Relaxed structures from a DFT study of the reaction Si-H* + SiH2Cl2 → Si-SiH2Cl* + HCl (ligand exchange on a hydrogen-ended surface) on Si0.5Ge0.5(100)-(2×1), with one H on each dimer atom

They can include metastable forms and reference structures, such as a clean host or a free molecule. Learned potentials proposed many of the starting structures, and made any amorphous part.

A slab (Cl2Ge28H26Si29), relaxed in r2SCAN+rVV10 with the first 32 atoms held:
85
Lattice="11.0667 0 0 0 11.0667 0 0 0 27.5" pbc="T T F"
H 3.598 0.842 6.015
H 9.121 0.841 6.005
H 4.704 1.916 6.021
H 10.257 1.954 6.036
H 0.807 3.582 6.037
H 6.372 3.599 6.017
H 1.93 4.685 6.029
H 7.483 4.721 6.046
H 9.133 6.326 6.044
H 3.584 6.371 6
H 4.724 7.489 6.036
H 10.237 7.505 6.044
H 0.831 9.102 6.049
H 6.342 9.119 6.042
H 1.928 10.234 6.017
H 7.467 10.225 6.018
Ge 2.767 0 6.959
Ge 8.3 0 6.959
Si 0 2.767 6.959
Ge 5.533 2.767 6.959
Ge 2.767 5.533 6.959
Si 8.3 5.533 6.959
Si 0 8.3 6.959
Si 5.533 8.3 6.959
Si 1.383 1.383 8.343
Ge 6.917 1.383 8.343
Si 4.15 4.15 8.343
Ge 9.683 4.15 8.343
Si 1.383 6.917 8.343
Si 6.917 6.917 8.343
Ge 4.15 9.683 8.343
Ge 9.683 9.683 8.343
Si 2.725 2.807 9.674
Si 0.052 5.513 9.702
Ge 5.534 5.533 9.722
Ge 2.754 8.277 9.742
Si 8.257 8.303 9.687
Si 5.549 11.046 9.714
Ge 11.064 0.046 9.76
Ge 8.332 2.741 9.787
Ge 4.118 1.384 10.984
Ge 9.665 6.899 10.983
Si 1.372 4.132 11.134
Si 6.933 4.163 11.062
Si 1.396 9.701 11.056
Si 9.714 1.398 11.229
Ge 4.164 6.92 11.224
Ge 6.902 9.663 11.168
Ge 5.534 2.774 12.366
Si 8.282 5.544 12.357
Ge 11.049 8.325 12.36
Si 2.77 11.056 12.355
Si 0.04 2.768 12.572
Ge 2.734 5.493 12.621
Si 5.537 8.304 12.648
Ge 8.335 11.055 12.629
Si 1.46 1.295 13.812
Ge 9.64 4.238 13.846
Si 6.993 6.836 13.849
Si 4.081 9.779 13.843
Ge 6.826 1.43 13.929
Ge 1.283 6.989 13.927
Si 9.772 9.607 13.906
Ge 4.229 4.074 13.955
Si 4.992 0.459 15.119
Ge 3.253 2.177 15.149
Ge 7.793 3.307 15.147
Si 6.088 5.056 15.105
Si 10.524 6.051 15.135
Ge 8.799 7.783 15.126
Ge 2.24 8.9 15.107
Si 0.491 10.61 15.055
H 5.345 0.044 16.508
H 5.79 5.443 16.511
H 10.871 5.65 16.532
H 3.205 5.991 16.497
H 0.154 11.016 16.451
H 2.812 2.516 16.58
H 8.198 2.97 16.591
H 8.375 8.154 16.555
H 2.603 8.602 16.571
Si 3.343 6.267 17.94
Cl 4.838 7.63 18.238
H 2.103 6.793 18.536
Cl 3.823 4.517 18.879

A slab (Cl2Ge28H26Si29), relaxed in r2SCAN+rVV10 with the first 32 atoms held:
85
Lattice="11.0667 0 0 0 11.0667 0 0 0 27.5" pbc="T T F"
H 3.598 0.842 6.015
H 9.121 0.841 6.005
H 4.704 1.916 6.021
H 10.257 1.954 6.036
H 0.807 3.582 6.037
H 6.372 3.599 6.016
H 1.93 4.685 6.029
H 7.483 4.721 6.046
H 9.133 6.326 6.044
H 3.584 6.371 6
H 4.724 7.489 6.036
H 10.237 7.505 6.044
H 0.831 9.102 6.049
H 6.342 9.119 6.042
H 1.928 10.234 6.016
H 7.467 10.225 6.018
Ge 2.767 0 6.959
Ge 8.3 0 6.959
Si 0 2.767 6.959
Ge 5.533 2.767 6.959
Ge 2.767 5.533 6.959
Si 8.3 5.533 6.959
Si 0 8.3 6.959
Si 5.533 8.3 6.959
Si 1.383 1.383 8.343
Ge 6.917 1.383 8.343
Si 4.15 4.15 8.343
Ge 9.683 4.15 8.343
Si 1.383 6.917 8.343
Si 6.917 6.917 8.343
Ge 4.15 9.683 8.343
Ge 9.683 9.683 8.343
Si 2.725 2.809 9.674
Si 0.051 5.513 9.704
Ge 5.53 5.534 9.719
Ge 2.753 8.278 9.742
Si 8.261 8.303 9.688
Si 5.55 11.047 9.715
Ge 11.065 0.043 9.76
Ge 8.332 2.74 9.787
Ge 4.119 1.388 10.983
Ge 9.669 6.902 10.988
Si 1.37 4.13 11.137
Si 6.929 4.163 11.055
Si 1.394 9.698 11.058
Si 9.716 1.395 11.228
Ge 4.161 6.918 11.223
Ge 6.909 9.666 11.168
Si 8.274 5.546 12.346
Si 2.767 11.061 12.348
Ge 5.535 2.776 12.367
Ge 11.06 8.318 12.375
Si 0.038 2.762 12.574
Ge 2.73 5.492 12.624
Si 5.538 8.306 12.636
Ge 8.344 11.056 12.638
Si 1.459 1.286 13.82
Ge 9.627 4.236 13.829
Si 6.989 6.838 13.84
Si 4.083 9.78 13.821
Ge 6.831 1.437 13.932
Si 9.784 9.605 13.918
Ge 4.226 4.075 13.955
Ge 1.294 6.984 13.952
Si 4.995 0.453 15.104
Ge 3.258 2.172 15.146
Si 6.071 5.076 15.112
Si 10.51 6.04 15.12
Ge 8.795 7.779 15.122
Ge 2.28 8.889 15.123
Si 0.514 10.592 15.075
Ge 7.783 3.325 15.152
H 5.343 0.031 16.493
H 5.742 5.49 16.508
H 10.799 5.584 16.509
H 0.173 11.008 16.468
H 2.831 2.499 16.585
H 8.205 2.992 16.594
H 8.367 8.141 16.552
H 2.723 8.591 16.56
Cl 2.689 5.647 17.559
Cl 0.366 7.919 18.449
Si 1.261 6.146 18.933
H 0.235 5.09 18.953
H 1.926 6.318 20.236

A slab (Cl2Ge28H26Si29), relaxed in r2SCAN+rVV10 with the first 32 atoms held:
85
Lattice="11.0667 0 0 0 11.0667 0 0 0 27.5" pbc="T T F"
H 3.598 0.842 6.015
H 9.121 0.841 6.005
H 4.704 1.916 6.021
H 10.257 1.954 6.036
H 0.807 3.582 6.037
H 6.372 3.599 6.016
H 1.93 4.685 6.029
H 7.483 4.721 6.046
H 9.133 6.326 6.044
H 3.584 6.371 6
H 4.724 7.489 6.036
H 10.237 7.505 6.044
H 0.831 9.102 6.049
H 6.342 9.119 6.042
H 1.928 10.234 6.016
H 7.467 10.225 6.018
Ge 2.767 0 6.959
Ge 8.3 0 6.959
Si 0 2.767 6.959
Ge 5.533 2.767 6.959
Ge 2.767 5.533 6.959
Si 8.3 5.533 6.959
Si 0 8.3 6.959
Si 5.533 8.3 6.959
Si 1.383 1.383 8.343
Ge 6.917 1.383 8.343
Si 4.15 4.15 8.343
Ge 9.683 4.15 8.343
Si 1.383 6.917 8.343
Si 6.917 6.917 8.343
Ge 4.15 9.683 8.343
Ge 9.683 9.683 8.343
Si 2.725 2.806 9.675
Si 0.05 5.511 9.702
Ge 5.533 5.535 9.721
Ge 2.753 8.28 9.742
Si 8.257 8.303 9.688
Si 5.548 11.047 9.715
Ge 11.065 0.046 9.761
Ge 8.334 2.74 9.785
Ge 4.116 1.382 10.987
Ge 9.663 6.897 10.982
Si 1.366 4.126 11.135
Si 6.936 4.164 11.056
Si 1.396 9.704 11.058
Si 9.716 1.399 11.23
Ge 4.163 6.923 11.221
Ge 6.903 9.666 11.17
Ge 5.541 2.774 12.358
Si 8.279 5.544 12.357
Ge 11.053 8.319 12.354
Si 2.766 11.059 12.365
Si 0.035 2.764 12.584
Ge 2.73 5.493 12.609
Si 5.536 8.308 12.646
Ge 8.338 11.06 12.633
Si 1.457 1.292 13.835
Si 6.99 6.838 13.846
Si 4.08 9.779 13.848
Ge 6.829 1.439 13.934
Ge 4.232 4.08 13.931
Ge 9.63 4.238 13.853
Ge 1.283 6.982 13.921
Si 9.776 9.6 13.898
Si 4.993 0.465 15.117
Ge 3.265 2.195 15.142
Si 6.064 5.076 15.112
Si 10.524 6.049 15.135
Ge 8.8 7.781 15.12
Ge 2.259 8.869 15.122
Si 0.5 10.581 15.058
Ge 7.776 3.324 15.162
H 0.116 10.973 16.448
H 5.346 0.056 16.509
H 5.71 5.486 16.502
H 10.867 5.653 16.532
H 8.378 8.16 16.548
H 2.857 2.581 16.57
H 8.185 2.982 16.604
H 2.648 8.522 16.569
H 2.629 0.142 17.464
Si 1.886 0.222 18.735
Cl 0.729 1.906 18.72
H 1.019 10.12 18.958
Cl 3.247 0.336 20.251

A slab (Cl2Ge28H26Si29), relaxed in r2SCAN+rVV10 with the first 32 atoms held:
85
Lattice="11.0667 0 0 0 11.0667 0 0 0 27.5" pbc="T T F"
H 3.598 0.842 6.015
H 9.121 0.841 6.006
H 4.704 1.916 6.021
H 10.257 1.954 6.036
H 0.807 3.582 6.037
H 6.372 3.599 6.017
H 1.93 4.685 6.029
H 7.483 4.721 6.046
H 9.133 6.326 6.044
H 3.584 6.371 6
H 4.724 7.488 6.036
H 10.237 7.505 6.044
H 0.831 9.102 6.049
H 6.342 9.119 6.042
H 1.928 10.234 6.017
H 7.467 10.225 6.018
Ge 2.767 0 6.959
Ge 8.3 0 6.959
Si 0 2.767 6.959
Ge 5.533 2.767 6.959
Ge 2.767 5.533 6.959
Si 8.3 5.533 6.959
Si 0 8.3 6.959
Si 5.533 8.3 6.959
Si 1.383 1.383 8.343
Ge 6.917 1.383 8.343
Si 4.15 4.15 8.343
Ge 9.683 4.15 8.343
Si 1.383 6.917 8.343
Si 6.917 6.917 8.343
Ge 4.15 9.683 8.343
Ge 9.683 9.683 8.343
Si 2.725 2.807 9.675
Si 0.051 5.513 9.703
Ge 5.532 5.534 9.72
Ge 2.754 8.277 9.741
Si 8.258 8.303 9.689
Si 5.55 11.047 9.715
Ge 11.064 0.045 9.76
Ge 8.332 2.74 9.786
Ge 4.119 1.385 10.985
Ge 9.667 6.9 10.986
Si 1.368 4.128 11.136
Si 6.932 4.163 11.058
Si 1.395 9.7 11.054
Si 9.715 1.398 11.229
Ge 4.161 6.918 11.222
Ge 6.907 9.667 11.17
Ge 5.536 2.776 12.366
Si 8.279 5.544 12.353
Ge 11.054 8.324 12.364
Si 2.769 11.055 12.351
Si 0.036 2.764 12.579
Ge 2.728 5.491 12.619
Si 5.537 8.305 12.638
Ge 8.342 11.06 12.637
Si 1.457 1.283 13.817
Ge 9.628 4.236 13.848
Si 6.989 6.838 13.838
Si 4.081 9.774 13.832
Ge 6.83 1.44 13.934
Ge 1.288 6.989 13.932
Si 9.783 9.609 13.913
Ge 4.228 4.078 13.951
Si 4.998 0.451 15.107
Ge 3.262 2.168 15.133
Si 6.067 5.083 15.115
Si 10.514 6.055 15.123
Ge 8.792 7.787 15.118
Ge 2.271 8.878 15.126
Si 0.513 10.59 15.074
Ge 7.775 3.327 15.163
H 5.342 0.039 16.5
H 2.652 5.43 16.52
H 5.728 5.511 16.503
H 10.831 5.652 16.525
H 8.37 8.15 16.549
H 0.169 11.007 16.465
H 2.828 2.485 16.574
H 8.189 2.986 16.604
H 2.684 8.543 16.566
Si 2.302 5.062 17.907
H 1.259 4.027 17.983
Cl 3.983 4.366 18.837
Cl 1.632 6.733 18.873

A slab (ClGe28H25Si29), relaxed in r2SCAN+rVV10 with the first 32 atoms held:
83
Lattice="11.0667 0 0 0 11.0667 0 0 0 27.5" pbc="T T F"
H 3.598 0.842 6.015
H 9.121 0.841 6.005
H 4.704 1.916 6.021
H 10.257 1.954 6.036
H 0.807 3.582 6.037
H 6.372 3.599 6.017
H 1.93 4.685 6.029
H 7.483 4.721 6.046
H 9.133 6.326 6.044
H 3.584 6.371 6
H 4.724 7.489 6.036
H 10.237 7.505 6.044
H 0.831 9.102 6.049
H 6.342 9.119 6.042
H 1.928 10.234 6.017
H 7.467 10.225 6.018
Ge 2.767 0 6.959
Ge 8.3 0 6.959
Si 0 2.767 6.959
Ge 5.533 2.767 6.959
Ge 2.767 5.533 6.959
Si 8.3 5.533 6.959
Si 0 8.3 6.959
Si 5.533 8.3 6.959
Si 1.383 1.383 8.343
Ge 6.917 1.383 8.343
Si 4.15 4.15 8.343
Ge 9.683 4.15 8.343
Si 1.383 6.917 8.343
Si 6.917 6.917 8.343
Ge 4.15 9.683 8.343
Ge 9.683 9.683 8.343
Si 2.725 2.807 9.675
Si 0.051 5.511 9.701
Ge 5.533 5.534 9.721
Ge 2.752 8.28 9.742
Si 8.259 8.303 9.688
Si 5.55 11.046 9.714
Ge 11.064 0.046 9.762
Ge 8.333 2.74 9.786
Ge 4.119 1.384 10.984
Ge 9.664 6.896 10.983
Si 1.367 4.127 11.135
Si 6.934 4.162 11.058
Si 1.393 9.702 11.059
Si 9.715 1.4 11.231
Ge 4.161 6.922 11.221
Ge 6.908 9.668 11.169
Ge 5.538 2.773 12.362
Si 8.28 5.542 12.355
Ge 11.051 8.318 12.36
Si 2.769 11.059 12.356
Si 0.033 2.768 12.585
Ge 2.727 5.493 12.614
Si 5.538 8.308 12.637
Ge 8.342 11.061 12.639
Si 1.462 1.294 13.823
Si 6.991 6.841 13.837
Si 4.085 9.78 13.834
Ge 6.83 1.44 13.937
Ge 4.228 4.078 13.939
Ge 9.631 4.244 13.857
Ge 1.28 6.982 13.929
Si 9.78 9.601 13.907
Si 4.995 0.459 15.114
Ge 3.264 2.185 15.145
Si 6.062 5.083 15.107
Si 10.518 6.057 15.146
Ge 8.788 7.785 15.126
Ge 2.275 8.869 15.115
Si 0.517 10.584 15.06
Ge 7.772 3.331 15.16
H 5.343 0.044 16.504
H 5.715 5.496 16.499
H 10.86 5.656 16.541
H 8.335 8.154 16.543
H 2.845 2.54 16.579
H 8.174 2.996 16.605
H 2.664 8.544 16.566
Si 11.042 0.034 17.268
H 9.784 0.818 17.368
H 1.058 0.768 17.966
Cl 10.75 9.319 18.279

A slab (ClGe28H25Si29), relaxed in r2SCAN+rVV10 with the first 32 atoms held:
83
Lattice="11.0667 0 0 0 11.0667 0 0 0 27.5" pbc="T T F"
H 3.598 0.842 6.015
H 9.121 0.841 6.005
H 4.704 1.916 6.021
H 10.257 1.954 6.036
H 0.807 3.582 6.037
H 6.372 3.599 6.017
H 1.93 4.685 6.029
H 7.483 4.721 6.046
H 9.133 6.326 6.044
H 3.584 6.371 6
H 4.724 7.489 6.036
H 10.237 7.505 6.044
H 0.831 9.102 6.049
H 6.342 9.119 6.042
H 1.928 10.234 6.017
H 7.467 10.225 6.018
Ge 2.767 0 6.959
Ge 8.3 0 6.959
Si 0 2.767 6.959
Ge 5.533 2.767 6.959
Ge 2.767 5.533 6.959
Si 8.3 5.533 6.959
Si 0 8.3 6.959
Si 5.533 8.3 6.959
Si 1.383 1.383 8.343
Ge 6.917 1.383 8.343
Si 4.15 4.15 8.343
Ge 9.683 4.15 8.343
Si 1.383 6.917 8.343
Si 6.917 6.917 8.343
Ge 4.15 9.683 8.343
Ge 9.683 9.683 8.343
Si 2.726 2.806 9.675
Si 0.051 5.511 9.7
Ge 5.534 5.533 9.721
Ge 2.754 8.279 9.741
Si 8.257 8.305 9.688
Si 5.55 11.047 9.714
Ge 11.064 0.046 9.761
Ge 8.333 2.74 9.787
Ge 4.121 1.385 10.987
Ge 9.664 6.896 10.98
Si 1.366 4.126 11.135
Si 6.933 4.161 11.06
Si 1.396 9.702 11.056
Si 9.713 1.397 11.231
Ge 4.164 6.921 11.221
Ge 6.907 9.672 11.171
Ge 5.541 2.77 12.37
Si 8.279 5.544 12.353
Ge 11.051 8.32 12.354
Si 2.769 11.058 12.356
Si 0.033 2.765 12.581
Ge 2.729 5.492 12.611
Si 5.538 8.31 12.639
Ge 8.338 11.063 12.645
Si 1.459 1.289 13.82
Ge 9.628 4.24 13.849
Si 6.991 6.842 13.837
Si 4.086 9.783 13.838
Ge 4.225 4.077 13.94
Ge 1.282 6.984 13.921
Si 9.778 9.598 13.902
Ge 6.834 1.444 13.953
Si 4.995 0.46 15.12
Ge 3.259 2.181 15.145
Si 6.058 5.088 15.104
Si 10.524 6.048 15.13
Ge 8.799 7.777 15.121
Ge 2.27 8.873 15.116
Si 0.507 10.585 15.06
Ge 7.771 3.345 15.166
H 5.334 0.042 16.512
H 5.71 5.505 16.495
H 10.868 5.648 16.527
H 2.833 2.529 16.58
H 8.18 3.045 16.614
H 8.373 8.132 16.551
H 2.656 8.54 16.568
Si 10.889 0.122 17.216
Cl 8.814 0.155 17.261
H 0.284 1.476 17.611
H 0.258 10.212 18.244

A slab (ClGe28H25Si29), relaxed in r2SCAN+rVV10 with the first 32 atoms held:
83
Lattice="11.0667 0 0 0 11.0667 0 0 0 27.5" pbc="T T F"
H 3.598 0.842 6.015
H 9.121 0.841 6.005
H 4.704 1.916 6.021
H 10.257 1.954 6.036
H 0.807 3.582 6.037
H 6.372 3.599 6.017
H 1.93 4.685 6.029
H 7.483 4.721 6.046
H 9.133 6.326 6.044
H 3.584 6.371 6
H 4.724 7.489 6.036
H 10.237 7.505 6.044
H 0.831 9.102 6.049
H 6.342 9.119 6.042
H 1.928 10.234 6.017
H 7.467 10.225 6.018
Ge 2.767 0 6.959
Ge 8.3 0 6.959
Si 0 2.767 6.959
Ge 5.533 2.767 6.959
Ge 2.767 5.533 6.959
Si 8.3 5.533 6.959
Si 0 8.3 6.959
Si 5.533 8.3 6.959
Si 1.383 1.383 8.343
Ge 6.917 1.383 8.343
Si 4.15 4.15 8.343
Ge 9.683 4.15 8.343
Si 1.383 6.917 8.343
Si 6.917 6.917 8.343
Ge 4.15 9.683 8.343
Ge 9.683 9.683 8.343
Si 2.724 2.806 9.674
Si 0.051 5.512 9.704
Ge 5.532 5.535 9.719
Ge 2.754 8.278 9.741
Si 8.259 8.302 9.688
Si 5.55 11.046 9.715
Ge 11.064 0.047 9.76
Ge 8.333 2.741 9.786
Ge 4.117 1.383 10.985
Ge 9.665 6.898 10.988
Si 1.369 4.127 11.137
Si 6.931 4.163 11.056
Si 1.397 9.704 11.054
Si 9.716 1.4 11.229
Ge 4.163 6.92 11.222
Ge 6.907 9.664 11.17
Ge 5.535 2.774 12.361
Si 8.274 5.543 12.356
Ge 11.054 8.327 12.36
Si 2.768 11.057 12.357
Si 0.038 2.765 12.584
Ge 2.735 5.488 12.616
Si 5.538 8.303 12.644
Ge 8.342 11.059 12.632
Si 1.461 1.287 13.826
Ge 9.624 4.237 13.847
Si 6.988 6.833 13.849
Si 4.081 9.774 13.837
Ge 6.83 1.438 13.924
Ge 4.234 4.074 13.95
Ge 1.291 6.987 13.923
Si 9.785 9.612 13.908
Si 5 0.455 15.107
Ge 3.265 2.176 15.145
Si 6.072 5.07 15.124
Si 10.516 6.055 15.128
Ge 8.795 7.795 15.116
Ge 2.265 8.877 15.126
Si 0.51 10.592 15.076
Ge 7.779 3.312 15.163
H 5.354 0.042 16.497
H 5.728 5.482 16.515
H 8.381 8.159 16.548
H 0.164 11.003 16.469
H 2.844 2.516 16.582
H 8.186 2.94 16.595
H 2.667 8.539 16.57
Si 10.977 5.425 17.325
H 0.5 4.065 17.396
H 0.819 6.383 18
Cl 9.205 5.386 18.395

A slab (ClGe28H25Si29), relaxed in r2SCAN+rVV10 with the first 32 atoms held:
83
Lattice="11.0667 0 0 0 11.0667 0 0 0 27.5" pbc="T T F"
H 3.598 0.842 6.015
H 9.121 0.841 6.006
H 4.704 1.916 6.021
H 10.257 1.954 6.036
H 0.807 3.582 6.037
H 6.372 3.599 6.017
H 1.93 4.685 6.029
H 7.483 4.721 6.046
H 9.133 6.326 6.044
H 3.584 6.371 6
H 4.724 7.488 6.036
H 10.237 7.505 6.044
H 0.831 9.102 6.049
H 6.342 9.119 6.042
H 1.928 10.234 6.017
H 7.467 10.225 6.018
Ge 2.767 0 6.959
Ge 8.3 0 6.959
Si 0 2.767 6.959
Ge 5.533 2.767 6.959
Ge 2.767 5.533 6.959
Si 8.3 5.533 6.959
Si 0 8.3 6.959
Si 5.533 8.3 6.959
Si 1.383 1.383 8.343
Ge 6.917 1.383 8.343
Si 4.15 4.15 8.343
Ge 9.683 4.15 8.343
Si 1.383 6.917 8.343
Si 6.917 6.917 8.343
Ge 4.15 9.683 8.343
Ge 9.683 9.683 8.343
Si 2.725 2.806 9.676
Si 0.05 5.512 9.704
Ge 5.534 5.533 9.721
Ge 2.754 8.276 9.741
Si 8.257 8.302 9.688
Si 5.549 11.047 9.715
Ge 11.063 0.049 9.757
Ge 8.331 2.741 9.788
Ge 4.12 1.386 10.987
Ge 9.664 6.899 10.987
Si 1.397 9.706 11.048
Si 1.368 4.128 11.137
Si 6.932 4.162 11.063
Si 9.716 1.4 11.23
Ge 4.162 6.914 11.222
Ge 6.905 9.665 11.17
Ge 5.53 2.78 12.372
Si 8.281 5.542 12.361
Ge 11.05 8.334 12.35
Si 2.77 11.054 12.352
Si 0.041 2.762 12.583
Ge 2.731 5.486 12.622
Si 5.536 8.3 12.639
Ge 8.34 11.061 12.633
Si 1.463 1.282 13.821
Si 6.983 6.831 13.845
Si 4.08 9.769 13.833
Ge 6.829 1.437 13.929
Ge 9.633 4.232 13.857
Ge 1.285 6.999 13.907
Si 9.783 9.611 13.906
Ge 4.218 4.07 13.968
Si 5.001 0.444 15.104
Si 6.062 5.074 15.124
Si 10.527 6.063 15.124
Ge 8.791 7.788 15.111
Ge 2.264 8.876 15.124
Si 0.511 10.591 15.07
Ge 3.263 2.156 15.153
Ge 7.773 3.32 15.165
H 5.355 0.027 16.493
H 5.728 5.491 16.518
H 8.379 8.153 16.546
H 0.162 11.004 16.462
H 2.84 2.454 16.596
H 8.18 2.974 16.607
H 2.66 8.535 16.567
Cl 2.226 5.33 17.273
Si 0.169 5.596 17.301
H 10.643 4.361 17.871
H 10.964 6.73 18.218

A slab (ClGe28H25Si29), relaxed in r2SCAN+rVV10 with the first 32 atoms held:
83
Lattice="11.0667 0 0 0 11.0667 0 0 0 27.5" pbc="T T F"
H 3.598 0.842 6.015
H 9.121 0.841 6.005
H 4.704 1.916 6.021
H 10.257 1.954 6.036
H 0.807 3.582 6.037
H 6.372 3.599 6.017
H 1.93 4.685 6.029
H 7.483 4.721 6.046
H 9.133 6.326 6.044
H 3.584 6.371 6
H 4.724 7.489 6.036
H 10.237 7.505 6.044
H 0.831 9.102 6.049
H 6.342 9.119 6.042
H 1.928 10.234 6.017
H 7.467 10.225 6.018
Ge 2.767 0 6.959
Ge 8.3 0 6.959
Si 0 2.767 6.959
Ge 5.533 2.767 6.959
Ge 2.767 5.533 6.959
Si 8.3 5.533 6.959
Si 0 8.3 6.959
Si 5.533 8.3 6.959
Si 1.383 1.383 8.343
Ge 6.917 1.383 8.343
Si 4.15 4.15 8.343
Ge 9.683 4.15 8.343
Si 1.383 6.917 8.343
Si 6.917 6.917 8.343
Ge 4.15 9.683 8.343
Ge 9.683 9.683 8.343
Si 2.724 2.807 9.674
Si 0.051 5.512 9.702
Ge 5.533 5.534 9.722
Ge 2.754 8.279 9.741
Si 8.258 8.302 9.688
Si 5.55 11.045 9.714
Ge 11.064 0.047 9.761
Ge 8.332 2.742 9.787
Ge 4.116 1.381 10.982
Ge 9.667 6.9 10.985
Si 1.366 4.128 11.135
Si 6.934 4.165 11.062
Si 1.397 9.702 11.055
Si 9.715 1.401 11.23
Ge 4.162 6.921 11.223
Ge 6.905 9.664 11.169
Ge 5.535 2.77 12.358
Si 8.283 5.546 12.359
Ge 11.054 8.324 12.359
Si 2.769 11.056 12.357
Si 0.036 2.767 12.583
Ge 2.723 5.497 12.614
Si 5.536 8.306 12.646
Ge 8.34 11.058 12.631
Si 1.458 1.288 13.821
Si 6.995 6.841 13.845
Si 4.079 9.775 13.842
Ge 6.824 1.433 13.927
Ge 4.22 4.072 13.935
Ge 9.635 4.245 13.857
Ge 1.28 6.987 13.932
Si 9.781 9.609 13.904
Si 4.993 0.458 15.114
Ge 3.257 2.178 15.146
Si 6.067 5.069 15.101
Si 10.516 6.059 15.148
Ge 8.797 7.796 15.126
Ge 2.26 8.879 15.127
Si 0.505 10.594 15.069
Ge 7.78 3.314 15.152
H 5.347 0.049 16.504
H 10.858 5.66 16.544
H 8.374 8.198 16.543
H 0.157 11.005 16.461
H 2.826 2.521 16.58
H 8.173 2.974 16.598
H 2.652 8.544 16.574
Si 5.559 5.66 17.299
H 4.85 6.961 17.384
H 4.739 4.619 17.965
Cl 7.319 5.841 18.372
